Relaxed structures from a DFT study of interstitial H near the interface of amorphous SiO2 on amorphous InGaZnO4 (model 2)

They can include metastable forms and reference structures, such as a clean host or a free molecule. Learned potentials proposed many of the starting structures, and made any amorphous part.

A periodic cell (Ga20HIn20O150Si35Zn20, charge -1), relaxed in r2SCAN:
246
Lattice="11 0 0 0 11 0 0 0 26.7144" pbc="T T T"
In 0.092 9.051 0.056
O 3.493 9.084 0.12
Zn 9.002 1.077 0.212
O 6.985 1.386 0.166
In 8.674 6.191 0.156
Zn 10.604 3.519 0.619
O 6.747 6.988 0.71
O 6.851 9.579 0.987
O 9.79 10.489 0.999
Ga 2.58 10.555 1.125
O 9.812 7.711 1.242
Zn 2.698 7.58 1.254
Zn 6.107 0.359 1.54
O 9.429 2.354 1.717
Zn 2.244 2.609 1.729
O 3.998 6.251 1.67
O 4.25 0.014 1.846
O 1.465 9.189 1.811
O 0.899 4.104 2.012
O 1.609 0.87 2.141
O 8.984 5.266 2.054
In 8.556 9.192 2.294
Zn 10.547 0.747 2.448
Zn 10.764 6.412 2.39
In 5.754 6.675 2.579
In 7.927 3.373 2.713
O 3.55 3.346 2.858
O 1.536 6.833 2.913
O 6.54 1.835 3.192
In 2.903 5.263 3.214
O 7.514 7.621 3.455
Ga 4.509 10.21 3.511
O 8.911 10.822 3.537
O 6.734 5.024 3.626
Ga 1.601 8.575 3.65
O 3.501 8.71 3.724
Ga 8.489 5.956 3.844
O 6.329 10.161 3.753
In 0.121 3.651 3.911
Zn 4.754 2.359 3.961
O 0.137 1.641 4.223
Zn 1.887 0.816 4.267
O 9.129 4.054 4.413
O 4.459 6.261 4.425
O 10.111 6.671 4.371
O 3.827 0.614 4.502
Ga 7.316 0.62 4.482
O 0.885 10.01 4.615
O 1.62 4.663 5.101
Zn 6.873 8.647 5.129
Zn 10.067 0.105 5.151
Ga 5.727 5.124 5.33
O 4.577 3.6 5.545
Ga 3.701 7.702 5.474
O 8.609 1.367 5.631
O 1.775 7.78 5.551
O 5.013 9.01 5.967
In 0.25 6.322 6.143
O 6.651 6.729 6.12
O 8.293 9.572 6.096
O 6.168 0.949 6.208
Ga 2.798 3.597 6.154
O 2.349 1.786 6.292
In 9.034 3.25 6.45
O 7.024 4.216 6.423
In 4.275 0.076 6.524
Ga 1.066 9.474 6.47
O 10.96 10.971 6.933
O 3.975 6.658 7.041
O 9.535 5.309 7.149
Zn 7.859 0.387 7.297
Zn 6.141 2.672 7.276
Ga 7.717 5.793 7.34
O 2.665 9.879 7.273
Ga 0.883 1.471 7.432
O 10.892 3.017 7.439
Zn 5.559 7.746 7.501
O 10.853 8.304 7.45
Ga 9.035 8.831 7.579
O 2.842 4.092 7.912
O 8.038 2.255 8.142
O 1.073 6.08 8.216
Ga 2.976 5.933 8.379
O 8.175 7.409 8.379
O 4.419 0.607 8.592
Zn 0.003 4.497 8.702
O 8.368 10.125 8.787
Zn 3.343 2.473 8.877
O 5.416 3.036 9.024
O 1.659 1.408 9.106
O 7.184 5.232 9.087
O 5.404 8.728 9.073
Ga 0.662 7.8 9.234
In 3.522 9.703 9.18
O 2.579 7.732 9.567
Ga 8.593 2.69 9.823
O 4.171 5.736 9.826
Ga 8.708 6.164 9.825
Ga 5.649 4.621 9.936
O 0.517 9.563 10.03
Zn 9.849 10.555 10.002
O 9.947 1.49 10.191
O 9.48 4.371 10.177
O 10.323 7.061 10.25
In 7.046 8.941 10.289
In 5.267 1.306 10.445
Ga 0.681 1.976 10.531
O 3.682 2.618 10.856
O 1.028 3.795 10.85
O 7.356 2.145 11.123
Ga 3.699 7.078 11.129
O 3.503 10.593 11.074
O 7.88 7.112 11.197
O 6.111 10.598 11.355
O 8.755 9.733 11.523
Ga 2.732 3.9 11.653
In 1.574 10.103 11.746
O 5.89 4.719 11.779
Zn 10.56 4.656 11.925
O 5.295 7.837 11.896
O 0.9 1.084 12.115
O 2.971 5.673 12.232
In 9.663 7.936 12.249
O 2.705 8.262 12.291
In 7.69 0.402 12.42
Zn 6.91 3.367 12.689
In 6.689 6.4 12.778
In 4.423 9.639 12.755
O 10.762 6.279 12.871
Zn 1.466 7.007 13.125
O 0.292 9.062 13.307
O 2.614 3.39 13.432
O 6.215 1.796 13.518
O 10.346 3.442 13.639
O 8.074 4.712 13.559
O 2.434 10.491 13.821
O 8.992 0.723 13.894
In 0.972 2.083 13.9
O 8.162 7.576 13.851
In 3.501 5.052 14.236
O 5.573 10.439 14.257
O 5.302 6.19 14.445
Si 1.134 9.836 14.491
Si 9.176 4.077 14.593
Si 5.629 0.961 14.786
O 0.174 0.041 15.047
O 2.168 6.456 15.027
Si 9.534 10.975 15.182
O 4.183 1.541 15.264
Si 8.161 8.104 15.374
O 8.955 9.495 15.379
O 8.305 3.021 15.476
O 4.018 8.19 15.646
Si 5.306 7.212 15.734
O 1.651 2.45 15.756
O 9.853 5.005 15.768
O 6.598 8.137 15.835
O 1.432 8.871 15.752
Si 2.502 7.702 16.012
O 6.611 1.126 16.089
Si 3.177 2.406 16.158
O 3.873 3.985 16.181
O 9.205 0.781 16.54
Si 7.993 1.844 16.528
O 8.865 7.232 16.525
O 5.122 6.205 16.996
Si 9.382 5.823 17.083
Si 4.656 4.73 17.445
O 2.486 7.356 17.58
O 3.189 1.947 17.701
O 5.909 3.853 17.882
O 8.21 5.064 17.906
O 7.98 2.414 18.046
O 10.53 6.137 18.181
O 0.743 0.801 18.388
Si 7.392 3.828 18.532
O 3.659 4.817 18.689
Si 2.03 1.756 18.803
Si 2.534 7.871 19.105
O 2.915 9.434 19.232
O 9.803 9.791 19.227
O 1.436 3.177 19.295
Si 10.829 0.048 19.512
Si 10.837 6.538 19.723
O 1.107 7.525 19.756
O 2.869 1.007 19.984
O 3.622 7.072 19.976
O 7.358 3.91 20.146
Si 3.807 5.488 20.161
O 9.942 1.153 20.323
O 9.679 7.437 20.445
Si 2.519 10.488 20.41
O 0.136 5.147 20.525
O 0.924 10.427 20.543
Si 9.273 9.004 20.593
Si 1.284 4.002 20.68
O 5.278 5.352 20.753
O 7.688 9.059 20.983
O 2.673 4.766 21.054
Si 6.462 4.468 21.379
O 7.76 0.571 21.835
Si 9.386 0.62 21.758
O 1.006 2.88 21.808
O 9.814 10.009 21.81
O 3.172 10.114 21.81
O 5.751 3.255 22.164
Si 7.249 10.053 22.226
O 7.323 5.408 22.35
O 5.669 9.883 22.358
O 10.012 1.555 22.91
Si 4.289 10.515 22.888
O 4.485 1.108 22.959
Si 0.443 2.279 23.189
Si 5.099 2.51 23.421
O 9.679 5.106 23.396
O 8.729 7.484 23.359
Si 8.292 5.933 23.528
O 7.894 9.843 23.71
O 1.341 1.212 24.025
O 3.865 3.331 24.113
O 0.433 3.494 24.234
O 1.038 6.006 24.255
O 3.831 9.937 24.312
Si 8.878 8.741 24.386
O 6.268 2.35 24.536
Si 10.831 4.95 24.503
O 3.313 7.357 24.798
O 10.351 9.137 24.825
O 7.671 5.733 24.994
Si 2.144 6.387 25.383
Si 4.012 8.722 25.365
O 5.614 8.488 25.467
Si 1.178 1.274 25.66
Si 3.453 3.494 25.674
H 7.354 4.595 25.72
O 8.163 8.306 25.809
O 2.832 4.966 25.894
O 10.281 4.993 26.043
Si 6.323 2.664 26.13
O 10.746 1.822 26.178
O 2.337 2.387 26.224
O 1.542 10.826 26.267
O 4.784 3.088 26.546
O 7.32 3.884 26.495
O 1.368 7.165 26.563
Si 6.735 8.396 26.6

A periodic cell (Ga20HIn20O150Si35Zn20, charge -1), relaxed in r2SCAN:
246
Lattice="11 0 0 0 11 0 0 0 26.7144" pbc="T T T"
In 0.027 9.007 0.038
In 8.559 5.866 0.134
H 5.933 6.344 0.112
O 3.494 9.015 0.117
Zn 9.026 1.11 0.212
O 7.004 1.463 0.156
O 7.22 4.021 0.494
Zn 10.742 3.449 0.618
O 6.532 6.945 0.592
O 6.781 9.527 0.96
O 9.761 10.483 0.975
Ga 2.568 10.498 1.101
Zn 2.649 7.524 1.237
O 9.68 7.678 1.159
Zn 6.087 0.401 1.48
O 9.498 2.366 1.74
O 4 6.231 1.664
Zn 2.35 2.502 1.753
O 1.435 9.143 1.79
O 4.248 10.984 1.806
O 1.017 4.012 2.017
O 1.614 0.808 2.134
O 9.048 5.292 2.108
In 8.528 9.184 2.263
Zn 10.548 0.714 2.441
Zn 10.664 6.537 2.406
In 7.849 3.412 2.536
O 3.627 3.319 2.848
In 5.617 6.759 2.768
O 1.478 6.798 2.897
O 6.551 1.826 3.161
In 2.82 5.186 3.16
O 7.466 7.612 3.408
Ga 4.513 10.19 3.479
O 8.916 10.794 3.519
O 6.689 5.039 3.633
Ga 1.611 8.546 3.636
O 3.527 8.659 3.68
O 6.333 10.152 3.734
In 0.035 3.605 3.829
Ga 8.444 5.917 3.871
Zn 4.786 2.328 3.988
O 0.133 1.609 4.216
Zn 1.882 0.791 4.277
Ga 7.329 0.622 4.44
O 9.071 4.025 4.383
O 10.031 6.713 4.405
O 3.825 0.581 4.481
O 4.357 6.186 4.469
O 0.899 9.981 4.604
Zn 10.062 0.078 5.14
O 1.562 4.606 5.056
Zn 6.87 8.651 5.12
Ga 5.698 5.074 5.337
Ga 3.674 7.672 5.501
O 1.763 7.751 5.532
O 8.603 1.334 5.622
O 4.559 3.552 5.57
O 5 8.984 5.944
Ga 2.755 3.569 6.124
In 0.227 6.294 6.12
O 6.628 6.706 6.096
O 8.289 9.554 6.088
O 6.155 0.937 6.188
O 2.331 1.752 6.275
In 9.009 3.228 6.417
O 7.003 4.196 6.427
In 4.267 0.057 6.51
Ga 1.058 9.453 6.461
O 10.953 10.948 6.921
O 9.515 5.283 7.132
O 3.965 6.662 7.076
Zn 7.841 0.369 7.28
Zn 6.117 2.647 7.276
Ga 7.698 5.776 7.327
O 2.665 9.844 7.257
Ga 0.863 1.456 7.421
O 10.867 2.997 7.418
O 10.849 8.291 7.446
Zn 5.566 7.737 7.492
Ga 9.032 8.817 7.571
O 2.811 4.075 7.882
O 8.021 2.24 8.127
O 1.054 6.07 8.207
Ga 2.95 5.904 8.38
O 8.165 7.391 8.354
O 4.401 0.603 8.577
Zn 10.96 4.492 8.665
O 8.361 10.112 8.777
Zn 3.324 2.471 8.865
O 5.395 3.032 9.022
O 1.641 1.406 9.094
O 7.155 5.236 9.081
O 5.403 8.735 9.054
Ga 0.649 7.793 9.232
In 3.514 9.693 9.172
O 2.562 7.73 9.576
Ga 8.58 2.687 9.805
O 4.122 5.703 9.843
Ga 8.686 6.163 9.816
Ga 5.627 4.618 9.934
O 0.502 9.557 10.035
Zn 9.839 10.558 9.992
O 9.938 1.493 10.177
O 9.466 4.372 10.156
O 10.303 7.058 10.242
In 7.032 8.947 10.286
In 5.241 1.305 10.44
Ga 0.672 1.986 10.521
O 3.655 2.618 10.849
O 1.024 3.801 10.854
O 7.345 2.153 11.108
Ga 3.671 7.081 11.132
O 3.495 10.595 11.062
O 7.866 7.12 11.187
O 6.1 10.604 11.345
O 8.745 9.74 11.517
Ga 2.731 3.918 11.652
In 1.565 10.112 11.744
O 5.876 4.727 11.774
Zn 10.563 4.679 11.906
O 5.28 7.843 11.875
O 0.886 1.091 12.104
O 2.946 5.693 12.246
In 9.653 7.944 12.241
O 2.698 8.277 12.303
In 7.681 0.414 12.406
Zn 6.909 3.378 12.675
In 4.414 9.646 12.75
In 6.675 6.411 12.771
O 10.76 6.296 12.867
Zn 1.447 7.05 13.168
O 0.292 9.063 13.324
O 2.616 3.412 13.432
O 6.212 1.806 13.498
O 8.065 4.729 13.549
O 10.335 3.458 13.619
O 8.154 7.587 13.842
O 2.427 10.515 13.812
O 8.98 0.735 13.882
In 0.964 2.105 13.88
In 3.473 5.092 14.246
O 5.571 10.452 14.243
O 5.286 6.225 14.435
Si 1.132 9.863 14.496
Si 9.171 4.093 14.58
Si 5.621 0.977 14.766
O 0.165 0.07 15.035
O 2.168 6.502 15.088
O 4.17 1.558 15.223
Si 9.524 10.992 15.17
Si 8.166 8.114 15.366
O 8.961 9.505 15.366
O 8.3 3.039 15.464
O 4.028 8.236 15.649
O 1.643 2.49 15.734
Si 5.304 7.242 15.728
O 9.858 5.016 15.753
O 6.607 8.152 15.835
O 1.441 8.923 15.772
O 6.593 1.154 16.075
Si 3.174 2.433 16.117
Si 2.517 7.763 16.056
O 3.891 4.003 16.16
O 9.185 0.793 16.528
Si 7.98 1.864 16.516
O 8.876 7.242 16.514
O 5.108 6.232 16.986
Si 9.404 5.837 17.073
Si 4.656 4.753 17.436
O 2.534 7.488 17.639
O 3.183 1.966 17.654
O 5.918 3.901 17.895
O 8.243 5.078 17.912
O 7.968 2.432 18.033
O 10.569 6.161 18.156
O 0.751 0.784 18.369
Si 7.406 3.851 18.535
Si 2.016 1.782 18.746
O 3.636 4.832 18.663
O 1.388 3.192 19.228
Si 2.567 7.907 19.197
O 9.868 9.766 19.22
O 2.988 9.448 19.437
Si 10.854 0.05 19.518
Si 10.852 6.539 19.711
O 1.122 7.529 19.793
O 2.884 1.089 19.931
O 3.636 7.039 20.029
O 7.388 3.923 20.15
Si 3.791 5.446 20.16
O 9.919 1.135 20.301
O 9.675 7.42 20.42
O 0.118 5.138 20.507
Si 2.556 10.614 20.487
Si 1.252 3.976 20.64
Si 9.282 8.988 20.567
O 0.958 10.511 20.592
O 5.246 5.242 20.761
O 7.689 9.051 20.93
O 2.643 4.723 21.03
Si 6.487 4.449 21.395
Si 9.379 0.594 21.741
O 0.981 2.828 21.747
O 7.754 0.547 21.817
O 9.814 9.984 21.791
O 3.207 10.515 21.93
O 5.874 3.205 22.221
Si 7.232 10.026 22.18
O 7.288 5.455 22.347
O 5.645 9.859 22.309
O 10.019 1.51 22.899
Si 4.392 10.608 22.998
Si 0.454 2.235 23.149
O 4.906 1.081 23.395
O 9.597 5.018 23.436
O 8.764 7.436 23.364
Si 5.329 2.616 23.607
Si 8.242 5.908 23.572
O 7.868 9.792 23.663
O 1.369 1.183 23.991
O 3.968 3.352 24.151
O 0.461 3.464 24.175
O 0.965 5.981 24.243
O 3.799 9.91 24.315
Si 8.87 8.715 24.356
Si 10.795 4.88 24.489
O 6.491 2.838 24.727
O 3.251 7.323 24.771
O 10.328 9.153 24.805
O 7.586 5.732 25.016
Si 3.954 8.682 25.337
Si 2.078 6.355 25.361
O 5.565 8.428 25.383
Si 1.217 1.235 25.628
Si 3.472 3.494 25.689
O 8.124 8.321 25.776
O 2.782 4.946 25.88
O 10.291 4.875 26.045
O 10.791 1.793 26.156
O 2.386 2.339 26.195
O 1.557 10.782 26.239
Si 6.396 2.913 26.359
O 1.32 7.137 26.549
Si 6.702 8.451 26.49
O 4.779 3.174 26.627

A periodic cell (Ga20HIn20O150Si35Zn20, charge +1), relaxed in HSE06:
246
Lattice="11 0 0 0 11 0 0 0 26.7144" pbc="T T T"
In 8.351 5.708 0.045
O 6.968 1.423 0.126
In 10.985 9.083 0.086
Zn 9.024 1.177 0.21
O 3.522 9.049 0.157
O 7.228 3.913 0.521
Zn 10.714 3.534 0.633
H 4.188 5.694 0.839
O 6.673 6.865 0.761
Zn 5.904 0.116 0.941
O 6.829 9.439 0.94
O 9.745 10.585 0.997
Ga 2.549 10.57 1.124
Zn 2.603 7.63 1.227
O 9.816 7.888 1.381
O 4.028 6.239 1.619
Zn 2.347 2.609 1.717
O 4.248 0.051 1.786
O 9.511 2.425 1.769
O 1.441 9.23 1.828
O 9.06 5.349 2.046
O 0.988 4.111 2.064
O 1.651 0.906 2.169
Zn 10.771 6.541 2.32
In 8.541 9.267 2.293
Zn 10.56 0.774 2.447
In 7.888 3.443 2.581
In 5.828 6.714 2.665
O 3.63 3.448 2.804
O 1.607 6.861 2.872
In 2.819 5.235 3.312
O 6.601 2.041 3.383
O 7.544 7.668 3.49
Ga 4.576 10.311 3.474
O 6.778 5.097 3.647
Ga 1.655 8.621 3.647
O 8.934 10.856 3.55
O 3.562 8.787 3.673
In 0.047 3.627 3.839
Ga 8.552 5.978 3.812
O 6.369 10.22 3.777
Zn 4.79 2.446 3.969
O 0.154 1.66 4.238
Zn 1.909 0.845 4.29
O 4.462 6.328 4.319
Ga 7.354 0.706 4.444
O 9.128 4.078 4.38
O 10.17 6.665 4.364
O 3.867 0.671 4.496
O 0.938 10.036 4.625
O 1.558 4.647 5.067
Zn 6.901 8.728 5.141
Zn 10.074 0.122 5.165
Ga 5.735 5.163 5.327
Ga 3.728 7.761 5.44
O 4.497 3.744 5.481
O 1.804 7.794 5.499
O 8.622 1.377 5.658
O 5.034 9.038 5.957
In 0.239 6.385 6.142
O 6.623 6.732 6.118
O 8.345 9.588 6.105
Ga 2.763 3.643 6.167
O 6.178 0.981 6.258
O 2.352 1.835 6.277
In 9.018 3.272 6.414
O 7.014 4.224 6.411
In 4.311 0.104 6.527
Ga 1.1 9.522 6.47
O 0.003 0.006 6.923
O 3.963 6.673 6.976
O 9.53 5.331 7.06
Zn 7.88 0.398 7.304
Zn 6.205 2.679 7.331
Ga 7.721 5.804 7.317
O 2.714 9.891 7.252
Ga 0.882 1.527 7.418
O 10.889 3.065 7.368
O 10.882 8.344 7.421
Zn 5.542 7.751 7.491
Ga 9.053 8.848 7.594
O 2.836 4.15 7.906
O 8.072 2.291 8.145
O 1.055 6.104 8.149
O 8.208 7.399 8.324
Ga 2.968 5.999 8.356
O 4.41 0.638 8.594
Zn 10.966 4.53 8.655
O 8.374 10.124 8.79
Zn 3.331 2.535 8.896
O 5.406 3.08 9.025
O 5.42 8.759 9.044
O 1.648 1.489 9.084
O 7.181 5.266 9.056
Ga 0.654 7.84 9.229
In 3.547 9.724 9.175
O 2.559 7.749 9.506
Ga 8.605 2.705 9.838
O 4.184 5.802 9.788
Ga 8.693 6.198 9.813
Ga 5.651 4.673 9.922
O 0.492 9.589 10.036
O 9.487 4.401 10.128
Zn 9.81 10.58 10.055
O 9.965 1.516 10.175
O 10.304 7.097 10.207
In 7.005 8.967 10.323
In 5.274 1.364 10.43
Ga 0.69 1.996 10.543
O 3.698 2.655 10.863
O 1.039 3.805 10.87
O 7.353 2.16 11.111
Ga 3.699 7.074 11.142
O 3.471 10.573 11.054
O 7.86 7.142 11.174
O 6.082 10.652 11.295
O 8.697 9.742 11.534
Ga 2.73 3.904 11.694
O 5.93 4.764 11.742
In 1.555 10.112 11.743
Zn 10.572 4.673 11.927
O 5.292 7.882 11.872
O 0.923 1.103 12.115
O 3.008 5.671 12.243
O 2.69 8.255 12.248
In 9.636 7.958 12.251
In 7.596 0.401 12.462
Zn 6.914 3.4 12.685
O 10.768 6.325 12.81
In 6.678 6.428 12.779
In 4.367 9.644 12.757
Zn 1.453 7.053 13.179
O 0.3 9.059 13.289
O 6.173 1.841 13.49
O 2.587 3.426 13.46
O 10.334 3.463 13.613
O 8.076 4.733 13.551
O 8.151 7.583 13.83
O 2.439 10.462 13.788
O 8.964 0.691 13.857
In 0.943 2.113 13.902
O 5.593 10.482 14.161
In 3.46 5.082 14.285
O 5.271 6.219 14.412
Si 1.129 9.848 14.478
Si 9.169 4.088 14.588
Si 5.607 0.987 14.756
O 0.16 0.06 14.986
O 2.169 6.513 15.069
O 4.157 1.529 15.242
Si 9.52 10.964 15.15
O 8.978 9.472 15.346
O 8.307 3.008 15.435
Si 8.162 8.095 15.364
O 4.027 8.231 15.621
O 1.64 2.44 15.741
Si 5.295 7.228 15.715
O 1.433 8.912 15.749
O 9.857 5 15.758
O 6.598 8.137 15.806
O 6.601 1.131 16.039
Si 3.162 2.398 16.148
Si 2.52 7.769 16.052
O 3.863 3.976 16.165
O 9.185 0.768 16.499
Si 7.983 1.838 16.493
O 8.857 7.211 16.5
O 5.083 6.207 16.951
Si 9.394 5.818 17.082
Si 4.647 4.732 17.43
O 2.54 7.505 17.627
O 3.171 1.934 17.681
O 5.917 3.877 17.842
O 8.233 5.046 17.898
O 7.963 2.403 18.002
O 10.542 6.157 18.168
O 0.755 0.769 18.433
Si 7.394 3.817 18.504
O 3.648 4.821 18.665
Si 2.029 1.752 18.802
Si 2.569 7.906 19.192
O 1.414 3.167 19.276
O 9.874 9.764 19.279
O 2.981 9.441 19.451
Si 10.862 0.039 19.584
Si 10.852 6.535 19.718
O 1.125 7.517 19.772
O 2.902 1.059 19.981
O 3.641 7.037 20.01
O 7.354 3.864 20.111
Si 3.798 5.45 20.156
O 9.927 1.117 20.372
O 0.132 5.136 20.505
O 9.695 7.415 20.452
Si 2.563 10.582 20.529
Si 9.299 8.976 20.618
Si 1.267 3.986 20.662
O 5.255 5.252 20.748
O 0.967 10.498 20.651
O 2.658 4.736 21.038
O 7.711 9.035 20.989
Si 6.494 4.444 21.352
Si 9.404 0.571 21.812
O 0.99 2.872 21.8
O 7.786 0.517 21.939
O 9.826 9.961 21.856
O 3.208 10.436 21.976
O 5.878 3.239 22.23
O 7.361 5.454 22.234
Si 7.261 9.99 22.248
O 5.671 9.863 22.343
O 10.05 1.504 22.957
Si 4.411 10.598 23.011
Si 0.465 2.26 23.184
O 4.854 1.105 23.358
O 9.621 4.97 23.416
O 8.822 7.372 23.396
Si 8.257 5.852 23.509
Si 5.305 2.624 23.581
O 7.843 9.691 23.746
O 1.389 1.22 24.037
O 3.955 3.373 24.151
O 0.471 3.468 24.245
O 0.967 5.972 24.284
Si 8.87 8.628 24.41
O 3.92 9.93 24.392
Si 10.781 4.883 24.504
O 6.45 2.795 24.729
O 3.224 7.372 24.803
O 7.521 5.596 24.896
O 10.297 9.144 24.878
Si 2.07 6.39 25.379
Si 4.01 8.675 25.382
O 5.585 8.316 25.497
Si 1.214 1.296 25.656
Si 3.476 3.531 25.676
O 8.169 8.11 25.824
O 2.851 5.01 25.935
O 10.229 4.921 26.049
O 10.804 1.853 26.215
O 2.38 2.41 26.236
Si 6.364 2.878 26.343
O 1.555 10.847 26.281
O 4.769 3.207 26.637
O 1.308 7.14 26.585
Si 6.75 8.222 26.576

A periodic cell (Ga20HIn20O150Si35Zn20, charge +1), relaxed in HSE06:
246
Lattice="11 0 0 0 11 0 0 0 26.7144" pbc="T T T"
O 6.94 1.47 0.125
In 0.014 9.03 0.1
O 3.515 9.049 0.137
Zn 9.024 1.129 0.231
In 8.509 5.934 0.233
O 7.261 4.015 0.525
Zn 10.675 3.51 0.646
O 6.697 6.882 0.728
O 6.843 9.481 0.822
Zn 5.88 0.145 0.948
O 9.737 10.507 0.995
Ga 2.538 10.529 1.127
Zn 2.676 7.562 1.251
O 9.691 7.75 1.258
O 3.977 6.251 1.718
O 4.235 0.015 1.797
O 9.465 2.375 1.753
Zn 2.309 2.569 1.774
O 1.436 9.172 1.818
O 0.957 4.06 2.04
O 1.626 0.846 2.171
O 9.103 5.311 2.152
In 8.473 9.234 2.272
Zn 10.709 6.585 2.434
Zn 10.549 0.74 2.467
In 7.901 3.44 2.617
In 5.732 6.645 2.618
O 1.511 6.849 2.947
O 3.516 3.356 2.974
In 2.863 5.271 3.231
O 6.601 2.02 3.378
O 7.478 7.639 3.435
Ga 4.568 10.274 3.487
O 8.937 10.809 3.534
O 6.765 5.075 3.661
Ga 1.653 8.602 3.664
O 3.544 8.766 3.715
O 6.375 10.197 3.737
In 0.088 3.631 3.871
Ga 8.494 5.97 3.888
Zn 4.802 2.41 4.033
O 0.145 1.65 4.228
Zn 1.909 0.839 4.314
Ga 7.355 0.678 4.439
O 9.153 4.065 4.416
O 4.452 6.274 4.427
O 10.071 6.739 4.44
O 3.869 0.63 4.517
O 0.926 10.019 4.63
O 1.554 4.673 5.084
Zn 6.902 8.691 5.121
Zn 10.076 0.091 5.166
Ga 5.732 5.151 5.356
Ga 3.728 7.729 5.474
O 1.802 7.791 5.547
O 8.628 1.351 5.646
O 4.558 3.674 5.587
O 5.048 9.02 5.958
Ga 2.769 3.644 6.149
O 6.663 6.729 6.119
O 8.335 9.57 6.095
O 6.184 0.965 6.239
In 0.247 6.378 6.151
O 2.327 1.841 6.253
In 9.02 3.246 6.424
O 7.042 4.227 6.419
In 4.332 0.065 6.533
Ga 1.104 9.505 6.482
O 0.007 10.995 6.927
O 3.981 6.691 7.04
O 9.552 5.321 7.092
Zn 7.872 0.394 7.3
Zn 6.168 2.688 7.296
Ga 7.742 5.797 7.331
O 2.716 9.887 7.265
Ga 0.885 1.518 7.418
O 10.874 3.043 7.394
O 10.879 8.34 7.443
Zn 5.577 7.751 7.498
Ga 9.053 8.842 7.586
O 2.817 4.142 7.899
O 8.051 2.279 8.142
O 1.059 6.11 8.18
O 8.212 7.399 8.34
Ga 2.966 5.98 8.376
O 4.417 0.633 8.59
Zn 10.955 4.534 8.646
O 8.376 10.124 8.783
Zn 3.33 2.539 8.893
O 5.404 3.081 9.018
O 5.432 8.768 9.045
O 1.654 1.484 9.086
O 7.177 5.271 9.068
Ga 0.653 7.833 9.244
In 3.553 9.717 9.182
O 2.563 7.755 9.545
Ga 8.602 2.705 9.828
O 4.16 5.774 9.819
Ga 8.693 6.197 9.828
Ga 5.646 4.668 9.928
O 0.489 9.584 10.048
Zn 9.817 10.582 10.04
O 9.483 4.4 10.137
O 9.962 1.517 10.174
O 10.305 7.091 10.232
In 7.019 8.975 10.314
In 5.278 1.366 10.42
Ga 0.688 2 10.537
O 3.702 2.657 10.864
O 1.041 3.804 10.885
O 7.354 2.165 11.11
Ga 3.679 7.081 11.149
O 3.469 10.575 11.056
O 7.857 7.149 11.183
O 6.084 10.654 11.293
O 8.704 9.748 11.53
Ga 2.737 3.908 11.695
In 1.554 10.117 11.746
O 5.928 4.765 11.75
Zn 10.578 4.683 11.927
O 5.279 7.878 11.872
O 0.914 1.106 12.113
O 2.986 5.681 12.254
In 9.634 7.961 12.255
O 2.686 8.265 12.279
In 7.605 0.409 12.445
Zn 6.916 3.403 12.687
O 10.759 6.326 12.837
In 6.669 6.435 12.777
In 4.368 9.646 12.75
Zn 1.438 7.071 13.2
O 0.296 9.065 13.303
O 6.177 1.838 13.486
O 2.6 3.431 13.467
O 10.334 3.462 13.618
O 8.07 4.731 13.572
O 8.145 7.584 13.836
O 2.43 10.486 13.793
O 8.937 0.667 13.879
In 0.951 2.118 13.894
O 5.575 10.48 14.164
In 3.45 5.109 14.279
O 5.266 6.241 14.416
Si 1.127 9.863 14.482
Si 9.171 4.083 14.594
Si 5.601 0.986 14.747
O 0.154 0.073 14.991
O 2.169 6.53 15.104
O 4.159 1.545 15.238
Si 9.519 10.946 15.161
O 8.317 2.998 15.447
Si 8.159 8.088 15.371
O 9.012 9.443 15.373
O 4.026 8.257 15.628
O 1.636 2.453 15.739
Si 5.293 7.254 15.714
O 9.862 4.989 15.775
O 6.595 8.163 15.809
O 1.432 8.936 15.761
O 6.593 1.12 16.033
Si 3.163 2.422 16.131
Si 2.522 7.799 16.068
O 3.865 3.999 16.151
O 9.176 0.744 16.513
Si 7.979 1.817 16.484
O 8.812 7.179 16.516
O 5.081 6.234 16.956
Si 9.398 5.807 17.094
Si 4.648 4.753 17.413
O 3.175 1.981 17.674
O 2.555 7.574 17.653
O 5.922 3.902 17.823
O 8.275 5.014 17.948
O 7.941 2.372 17.998
O 10.551 6.189 18.167
O 0.771 0.791 18.432
Si 7.391 3.79 18.491
O 3.645 4.837 18.651
Si 2.036 1.79 18.789
Si 2.583 7.947 19.222
O 1.395 3.19 19.282
O 9.91 9.79 19.287
O 3.01 9.47 19.534
Si 10.887 0.072 19.593
Si 10.862 6.564 19.715
O 1.135 7.546 19.791
O 2.922 1.111 19.965
O 3.651 7.051 20.019
O 7.316 3.789 20.103
Si 3.787 5.461 20.14
O 9.938 1.143 20.377
O 0.126 5.165 20.511
O 9.7 7.44 20.457
Si 9.316 9.007 20.614
Si 2.589 10.654 20.561
Si 1.256 4.008 20.667
O 5.24 5.235 20.739
O 0.991 10.562 20.68
O 2.651 4.755 21.032
O 7.723 9.069 20.979
Si 6.472 4.414 21.317
Si 9.422 0.597 21.816
O 0.987 2.909 21.824
O 7.803 0.549 21.945
O 9.837 9.984 21.862
O 3.242 10.61 22.013
O 7.388 5.455 22.135
Si 7.266 10.026 22.234
O 5.885 3.272 22.292
O 5.676 9.915 22.329
O 10.059 1.525 22.968
Si 4.448 10.656 23.055
Si 0.474 2.282 23.207
Si 8.328 5.882 23.341
O 8.837 7.392 23.345
O 9.641 4.964 23.368
O 4.988 1.117 23.511
Si 5.321 2.674 23.658
O 7.84 9.697 23.732
O 1.399 1.244 24.054
O 3.951 3.373 24.207
O 0.455 3.486 24.275
O 0.905 6.021 24.307
Si 8.869 8.64 24.391
O 3.917 9.929 24.382
Si 10.764 4.898 24.516
O 6.473 3.036 24.792
H 7.109 4.714 24.755
O 7.534 5.592 24.774
O 3.183 7.373 24.779
O 10.283 9.126 24.893
Si 2.044 6.396 25.395
O 5.556 8.276 25.442
Si 3.982 8.664 25.367
Si 1.213 1.287 25.68
Si 3.451 3.543 25.737
O 8.123 8.019 25.733
O 2.756 4.988 25.904
O 10.136 4.928 26.032
O 10.79 1.838 26.213
O 2.377 2.39 26.271
O 1.542 10.827 26.277
Si 6.358 2.952 26.437
Si 6.716 8.219 26.525
O 1.304 7.161 26.604
O 4.752 3.21 26.691
